Relaxed crystal structures

MgPd5P4 (P4/mmm), relaxed in r2SCAN+rVV10:
{"group": "P4/mmm", "cell": {"a": 7.337, "c": 2.887}, "sites": [["Mg", "1a", 0, 0, 0], ["Pd", "1c", 0.5, 0.5, 0], ["Pd", "4m", 0.307, 0, 0.5], ["P", "4j", 0.2715, 0.2715, 0]]}

MgPd5P4 (P4/mbm), relaxed in r2SCAN+rVV10:
{"group": "P4/mbm", "cell": {"a": 5.92, "c": 8.781}, "sites": [["Mg", "2a", 0, 0, 0], ["Pd", "2b", 0, 0, 0.5], ["Pd", "8k", 0.2472, 0.7472, 0.2455], ["P", "4f", 0, 0.5, 0.119], ["P", "4h", 0.1301, 0.6301, 0.5]]}

MgPd5P4 (P4/mbm), relaxed in r2SCAN+rVV10:
{"group": "P4/mbm", "cell": {"a": 5.835, "c": 9.146}, "sites": [["Mg", "2d", 0, 0.5, 0], ["Pd", "2b", 0, 0, 0.5], ["Pd", "8k", 0.1993, 0.6993, 0.2396], ["P", "4e", 0, 0, 0.1164], ["P", "4h", 0.1282, 0.6282, 0.5]]}

MgPd5P4 (P21/c), relaxed in r2SCAN+rVV10:
{"group": "P2_1/c", "cell": {"a": 28.718, "b": 5.789, "c": 5.847, "beta": 103.22}, "sites": [["Pd", "2a", 0, 0, 0], ["P", "4e", 0.0134, 0.3749, 0.1422], ["Pd", "4e", 0.1049, 0.4993, 0.8109], ["P", "4e", 0.1173, 0.8742, -0.048], ["P", "4e", 0.0912, 0.1247, 0.6678], ["Pd", "4e", 0.2083, 0.0073, 0.6007], ["P", "4e", 0.2307, 0.3979, 0.7429], ["P", "4e", 0.1951, 0.625, 0.4597], ["Pd", "4e", 0.2904, 0.2283, 0.0347], ["Pd", "4e", 0.282, 0.7322, -0.0386], ["Mg", "4e", 0.352, -0.0137, 0.8267], ["Pd", "4e", 0.3559, -0.0089, 0.3385], ["Pd", "4e", 0.4225, 0.2495, 0.1616], ["Pd", "4e", 0.4248, 0.7498, 0.1649], ["P", "4e", 0.4619, 0.0031, 0.4564], ["Mg", "2b", 0.5, 0, 0]]}

MgPd9P12 (P21/c), no spin, relaxed in r2SCAN+rVV10:
{"group": "P2_1/c", "cell": {"a": 20.8, "b": 5.871, "c": 5.871, "beta": 95.35}, "sites": [["Pd", "2a", 0, 0, 0], ["P", "4e", 0.0174, 0.3739, 0.1323], ["Pd", "4e", 0.1407, 0.4985, 0.734], ["P", "4e", 0.157, 0.8722, 0.8658], ["P", "4e", 0.1223, 0.1255, 0.6016], ["Pd", "4e", 0.2797, -0.0038, 0.4824], ["P", "4e", 0.2898, 0.3697, 0.617], ["P", "4e", 0.2633, 0.6242, 0.3496], ["Pd", "4e", 0.3972, 0.2501, 0.7059], ["Pd", "4e", 0.3982, 0.7319, 0.7289], ["P", "4e", 0.4492, -0.0014, 0.9714], ["Mg", "2d", 0.5, 0, 0.5]]}

MgPd5P4 (Pmm2), relaxed in r2SCAN+rVV10:
{"group": "Pmm2", "cell": {"a": 3.759, "b": 9.921, "c": 4.183}, "sites": [["Mg", "1a", 0, 0, 0], ["Pd", "1d", 0.5, 0.5, 0.2811], ["Pd", "2g", 0, 0.2839, 0.4944], ["Pd", "2h", 0.5, 0.2125, 0.9936], ["P", "2g", 0, 0.3935, 0.9884], ["P", "2h", 0.5, 0.1081, 0.4934]]}

MgPd5P4 (P2/c), relaxed in r2SCAN+rVV10:
{"group": "P2/c", "cell": {"a": 39.278, "b": 5.751, "c": 5.786, "beta": 97.38}, "sites": [["Pd", "4g", 0.0379, 0.25, 0.8763], ["P", "4g", 0.0481, 0.6251, 0.0119], ["P", "4g", 0.0278, 0.8748, 0.7407], ["Pd", "4g", 0.1139, 0.7499, 0.6301], ["P", "4g", 0.1238, 0.1251, 0.7656], ["P", "4g", 0.1038, 0.3749, 0.4943], ["Pd", "4g", 0.1906, 0.2507, 0.3879], ["P", "4g", 0.2009, 0.6289, 0.5221], ["P", "4g", 0.1795, 0.8755, 0.2511], ["P", "4g", 0.2549, 0.7347, 0.5336], ["Pd", "4g", 0.2803, 0.0004, 0.8042], ["Pd", "4g", 0.2856, 0.5, 0.8107], ["Pd", "4g", 0.3317, 0.7609, 0.6017], ["Mg", "4g", 0.3323, 0.7579, 0.1017], ["Pd", "4g", 0.3816, 0.0001, 0.8956], ["Pd", "4g", 0.3799, 0.4996, 0.8936], ["P", "4g", 0.4148, 0.7474, 0.6752], ["Pd", "4g", 0.4521, -0.0001, 0.9582], ["Pd", "4g", 0.451, 0.5, 0.9574], ["Mg", "2f", 0.5, 0.749, 0.25], ["Mg", "2f", 0.5, 0.251, 0.25]]}

MgPd5P4 (I4/mcm), relaxed in r2SCAN+rVV10:
{"group": "I4/mcm", "cell": {"a": 5.925, "c": 17.543}, "sites": [["Mg", "4a", 0, 0, 0.25], ["Pd", "4c", 0, 0, 0], ["Pd", "16l", 0.2474, 0.7474, 0.1275], ["P", "8g", 0, 0.5, 0.1903], ["P", "8h", 0.13, 0.63, 0]]}

MgPd5P4 (P2/m), relaxed in r2SCAN+rVV10:
{"group": "P2/m", "cell": {"a": 7.164, "b": 3.914, "c": 5.667, "beta": 99.61}, "sites": [["Mg", "1a", 0, 0, 0], ["Pd", "1e", 0.5, 0.5, 0], ["P", "2n", 0.0749, 0.5, 0.6823], ["P", "2m", 0.3719, 0, 0.1909], ["Pd", "2m", 0.2784, 0, 0.737], ["Pd", "2n", 0.3047, 0.5, 0.3895]]}

MgPd5P4 (Pnnm), relaxed in r2SCAN+rVV10:
{"group": "Pnnm", "cell": {"a": 6.176, "b": 5.989, "c": 8.442}, "sites": [["Mg", "2a", 0, 0, 0], ["Pd", "2b", 0, 0, 0.5], ["P", "4f", 0, 0.5, 0.371], ["P", "4g", 0.1452, 0.5973, 0], ["Pd", "8h", 0.2167, 0.773, 0.2425]]}

MgPd5P4 (P21/c), relaxed in r2SCAN+rVV10:
{"group": "P2_1/c", "cell": {"a": 37.563, "b": 5.781, "c": 5.813, "beta": 95.51}, "sites": [["Pd", "2a", 0, 0, 0], ["P", "4e", 0.0102, 0.3748, 0.133], ["Pd", "4e", 0.0789, 0.4993, 0.7374], ["P", "4e", 0.0886, 0.8753, 0.8694], ["P", "4e", 0.0682, 0.1251, 0.6034], ["Pd", "4e", 0.1575, -0.0017, 0.4672], ["P", "4e", 0.1701, 0.3808, 0.6028], ["P", "4e", 0.1465, 0.6203, 0.3369], ["Pd", "4e", 0.2275, 0.1945, 0.5186], ["Pd", "4e", 0.2234, 0.6581, 0.6631], ["P", "4e", 0.2517, 0.9806, 0.8383], ["Mg", "4e", 0.2875, 0.0048, 0.3589], ["P", "4e", 0.3093, -0.005, 0.8773], ["Pd", "4e", 0.3395, 0.2493, 0.6451], ["Pd", "4e", 0.3404, 0.7504, 0.6459], ["Mg", "4e", 0.3926, 0.0008, 0.4281], ["Pd", "4e", 0.3915, 0.002, 0.9276], ["Pd", "4e", 0.443, 0.2508, 0.7094], ["Pd", "4e", 0.4428, 0.7496, 0.7087], ["P", "4e", 0.4714, -0.0005, -0.0242], ["Pd", "2d", 0.5, 0, 0.5]]}
